Relaxed structures: CuSbSe

Films of CuSbSe with (010) faces were cut to different thicknesses. Each has the bulk's composition, and bare surfaces. Indices refer to the conventional cell of the ordered crystal (Pnma). The in-plane lattice was held at the bulk's, and all atoms relaxed.

CuSbSe (Pnma), relaxed in r2SCAN+D3(BJ):
{"group": "Pnma", "cell": {"a": 12.266, "b": 4.094, "c": 5.808}, "sites": [["Cu", "4c", 0.1805, 0.25, 0.0605], ["Sb", "4c", 0.0179, 0.25, 0.3342], ["Se", "4c", 0.1776, 0.75, 0.8433]]}

The (010) surface of CuSbSe (Pnma), 4.1 Å film, relaxed in r2SCAN:
12
Lattice="5.8487 0 0 0 12.3462 0 0 0 15.0475" pbc="T T F"
Se 5.046 1.966 6.309
Se 3.727 8.139 6.309
Sb 5.036 5.878 6.473
Sb 3.737 12.051 6.473
Cu 3.805 3.685 7.251
Cu 4.968 9.859 7.251
Cu 0.881 2.488 7.796
Cu 2.043 8.661 7.796
Sb 2.111 0.295 8.574
Sb 0.813 6.468 8.574
Se 2.122 4.207 8.739
Se 0.802 10.38 8.739

The (010) surface of CuSbSe (Pnma), 4.1 Å film, relaxed in PBEsol:
12
Lattice="5.7952 0 0 0 12.231 0 0 0 15.0475" pbc="T T F"
Se 5 1.938 6.286
Se 3.693 8.054 6.286
Sb 4.978 5.776 6.496
Sb 3.715 11.892 6.496
Cu 3.752 3.598 7.28
Cu 4.941 9.713 7.28
Cu 0.854 2.518 7.767
Cu 2.043 8.633 7.767
Sb 2.08 0.339 8.551
Sb 0.818 6.455 8.551
Se 2.102 4.177 8.761
Se 0.795 10.293 8.761

The (010) surface of CuSbSe (Pnma), 4.1 Å film, relaxed in r2SCAN+D3(BJ):
12
Lattice="5.8064 0 0 0 12.2698 0 0 0 15.0475" pbc="T T F"
Se 5.03 1.944 6.295
Se 3.679 8.079 6.295
Sb 5.015 5.839 6.454
Sb 3.694 11.974 6.454
Cu 3.789 3.657 7.246
Cu 4.921 9.791 7.246
Cu 0.886 2.478 7.801
Cu 2.018 8.613 7.801
Sb 2.112 0.296 8.593
Sb 0.791 6.43 8.593
Se 2.127 4.191 8.752
Se 0.776 10.325 8.752

The (010) surface of CuSbSe (Pnma), 6.1 Å film, relaxed in r2SCAN:
18
Lattice="5.8487 0 0 0 12.3462 0 0 0 17.095" pbc="T T F"
Se 4.964 2.035 6.317
Se 3.809 8.208 6.317
Sb 4.893 5.985 7.054
Sb 3.88 12.158 7.054
Cu 3.67 3.668 7.247
Cu 5.103 9.841 7.247
Sb 1.565 0.508 8.547
Cu 5.704 2.629 8.547
Se 1.784 4.079 8.547
Sb 1.359 6.681 8.547
Cu 3.069 8.803 8.547
Se 1.14 10.252 8.547
Cu 3.67 3.668 9.848
Cu 5.103 9.841 9.848
Sb 4.893 5.985 10.041
Sb 3.88 12.158 10.041
Se 4.964 2.035 10.778
Se 3.809 8.208 10.778

The (010) surface of CuSbSe (Pnma), 6.1 Å film, relaxed in PBEsol:
18
Lattice="5.7952 0 0 0 12.231 0 0 0 17.095" pbc="T T F"
Se 4.954 2.002 6.338
Se 3.739 8.117 6.338
Sb 4.846 5.89 7.076
Sb 3.847 12.005 7.076
Cu 3.604 3.59 7.247
Cu 5.089 9.705 7.247
Sb 1.538 0.593 8.547
Cu 5.631 2.671 8.547
Se 1.757 4.079 8.547
Sb 1.359 6.708 8.547
Cu 3.062 8.786 8.547
Se 1.141 10.194 8.547
Cu 3.604 3.59 9.848
Cu 5.089 9.705 9.848
Sb 4.846 5.89 10.019
Sb 3.847 12.005 10.019
Se 4.954 2.002 10.757
Se 3.739 8.117 10.757

The (010) surface of CuSbSe (Pnma), 6.1 Å film, relaxed in r2SCAN+D3(BJ):
18
Lattice="5.8064 0 0 0 12.2698 0 0 0 17.095" pbc="T T F"
Se 4.934 2.025 6.301
Se 3.775 8.16 6.301
Sb 4.858 5.944 7.051
Sb 3.851 12.079 7.051
Cu 3.628 3.638 7.243
Cu 5.081 9.773 7.243
Sb 1.55 0.525 8.547
Cu 5.639 2.603 8.547
Se 1.756 4.057 8.547
Sb 1.353 6.66 8.547
Cu 3.07 8.738 8.547
Se 1.147 10.192 8.547
Cu 3.628 3.638 9.852
Cu 5.081 9.773 9.852
Sb 4.858 5.944 10.044
Sb 3.851 12.079 10.044
Se 4.934 2.025 10.794
Se 3.775 8.16 10.794

The (010) surface of CuSbSe (Pnma), 8.2 Å film, relaxed in r2SCAN:
24
Lattice="5.8487 0 0 0 12.3462 0 0 0 19.1424" pbc="T T F"
Sb 5.034 5.975 6.227
Sb 3.739 12.148 6.227
Se 5.165 1.976 6.447
Se 3.608 8.149 6.447
Cu 3.916 3.824 7.151
Cu 4.857 9.997 7.151
Sb 2.035 0.207 8.426
Sb 0.89 6.38 8.426
Se 2.012 4.004 8.508
Se 0.912 10.177 8.508
Cu 0.317 2.133 8.589
Cu 2.608 8.306 8.589
Se 4.936 2.169 10.635
Cu 3.241 4.04 10.554
Se 3.837 8.342 10.635
Cu 5.532 10.213 10.554
Sb 4.959 5.967 10.716
Sb 3.814 12.14 10.716
Cu 0.992 2.349 11.991
Cu 1.932 8.522 11.991
Se 2.241 4.197 12.695
Se 0.684 10.37 12.695
Sb 2.11 0.198 12.915
Sb 0.815 6.371 12.915

The (010) surface of CuSbSe (Pnma), 8.2 Å film, relaxed in PBEsol:
24
Lattice="5.7952 0 0 0 12.231 0 0 0 19.1424" pbc="T T F"
Sb 4.998 5.888 6.267
Sb 3.695 12.004 6.267
Se 5.154 1.93 6.452
Se 3.539 8.045 6.452
Cu 3.938 3.748 7.229
Cu 4.754 9.863 7.229
Sb 1.995 0.236 8.446
Sb 0.902 6.351 8.446
Se 1.995 3.95 8.5
Se 0.902 10.066 8.5
Cu 0.278 2.155 8.603
Cu 2.62 8.271 8.603
Cu 3.175 3.96 10.539
Cu 5.518 10.076 10.539
Se 4.893 2.165 10.643
Se 3.8 8.281 10.643
Sb 4.893 5.88 10.696
Sb 3.8 11.995 10.696
Cu 1.041 2.368 11.914
Cu 1.857 8.483 11.914
Se 2.256 4.186 12.691
Se 0.641 10.301 12.691
Sb 2.101 0.227 12.875
Sb 0.797 6.343 12.875

The (010) surface of CuSbSe (Pnma), 8.2 Å film, relaxed in r2SCAN+D3(BJ):
24
Lattice="5.8064 0 0 0 12.2698 0 0 0 19.1424" pbc="T T F"
Sb 5.011 5.933 6.226
Sb 3.699 12.068 6.226
Se 5.143 1.956 6.437
Se 3.566 8.091 6.437
Cu 3.902 3.794 7.167
Cu 4.807 9.929 7.167
Sb 2.018 0.216 8.432
Sb 0.885 6.351 8.432
Se 1.993 3.977 8.507
Se 0.91 10.112 8.507
Cu 0.295 2.126 8.59
Cu 2.608 8.261 8.59
Se 4.897 2.157 10.636
Cu 3.199 4.009 10.552
Se 3.813 8.292 10.636
Cu 5.511 10.144 10.552
Sb 4.921 5.919 10.71
Sb 3.788 12.054 10.71
Cu 0.999 2.341 11.975
Cu 1.904 8.476 11.975
Se 2.24 4.179 12.705
Se 0.663 10.313 12.705
Sb 2.108 0.202 12.917
Sb 0.796 6.337 12.917

The (010) surface of CuSbSe (Pnma), 10.2 Å film, relaxed in r2SCAN:
30
Lattice="5.8487 0 0 0 12.3462 0 0 0 21.1899" pbc="T T F"
Sb 5.016 6.005 6.236
Sb 3.757 12.178 6.236
Se 5.111 2.046 6.466
Se 3.662 8.219 6.466
Cu 3.858 3.886 7.155
Cu 4.915 10.059 7.155
Sb 2.03 0.245 8.426
Sb 0.894 6.418 8.426
Cu 0.38 2.217 8.555
Se 2.004 4.034 8.574
Cu 2.544 8.391 8.555
Se 0.92 10.207 8.574
Se 4.945 2.224 10.595
Cu 3.301 4.01 10.595
Sb 4.89 6.007 10.595
Se 3.828 8.397 10.595
Cu 5.472 10.183 10.595
Sb 3.883 12.18 10.595
Cu 0.38 2.217 12.635
Se 2.004 4.034 12.616
Cu 2.544 8.391 12.635
Se 0.92 10.207 12.616
Sb 2.03 0.245 12.764
Sb 0.894 6.418 12.764
Cu 3.858 3.886 14.035
Cu 4.915 10.059 14.035
Se 5.111 2.046 14.724
Se 3.662 8.219 14.724
Sb 5.016 6.005 14.953
Sb 3.757 12.178 14.953

The (010) surface of CuSbSe (Pnma), 10.2 Å film, relaxed in PBEsol:
30
Lattice="5.7952 0 0 0 12.231 0 0 0 21.1899" pbc="T T F"
Sb 4.989 5.916 6.288
Sb 3.704 12.032 6.288
Se 5.09 2.005 6.454
Se 3.603 8.121 6.454
Cu 3.882 3.81 7.243
Cu 4.811 9.926 7.243
Sb 1.978 0.284 8.449
Sb 0.92 6.4 8.449
Cu 0.329 2.254 8.55
Se 2 3.994 8.591
Cu 2.569 8.369 8.55
Se 0.898 10.11 8.591
Se 4.911 2.219 10.595
Cu 3.27 3.964 10.595
Sb 4.862 5.938 10.595
Se 3.782 8.335 10.595
Cu 5.423 10.08 10.595
Sb 3.831 12.054 10.595
Cu 0.329 2.254 12.64
Se 2 3.994 12.599
Cu 2.569 8.369 12.64
Se 0.898 10.11 12.599
Sb 1.978 0.284 12.741
Sb 0.92 6.4 12.741
Cu 3.882 3.81 13.947
Cu 4.811 9.926 13.947
Se 5.09 2.005 14.736
Se 3.603 8.121 14.736
Sb 4.989 5.916 14.902
Sb 3.704 12.032 14.902

The (010) surface of CuSbSe (Pnma), 10.2 Å film, relaxed in r2SCAN+D3(BJ):
30
Lattice="5.8064 0 0 0 12.2698 0 0 0 21.1899" pbc="T T F"
Sb 5.015 5.975 6.194
Sb 3.694 12.11 6.194
Se 5.106 2.016 6.453
Se 3.604 8.151 6.453
Cu 3.863 3.867 7.148
Cu 4.846 10.002 7.148
Sb 2.025 0.243 8.427
Sb 0.878 6.377 8.427
Cu 0.36 2.194 8.557
Se 2.002 4.006 8.563
Cu 2.543 8.329 8.557
Se 0.901 10.141 8.563
Se 4.923 2.234 10.595
Cu 3.249 3.99 10.595
Sb 4.838 5.98 10.595
Se 3.786 8.369 10.595
Cu 5.46 10.125 10.595
Sb 3.871 12.115 10.595
Cu 0.36 2.194 12.633
Se 2.002 4.006 12.627
Cu 2.543 8.329 12.633
Se 0.901 10.141 12.627
Sb 2.025 0.243 12.763
Sb 0.878 6.377 12.763
Cu 3.863 3.867 14.042
Cu 4.846 10.002 14.042
Se 5.106 2.016 14.737
Se 3.604 8.151 14.737
Sb 5.015 5.975 14.996
Sb 3.694 12.11 14.996
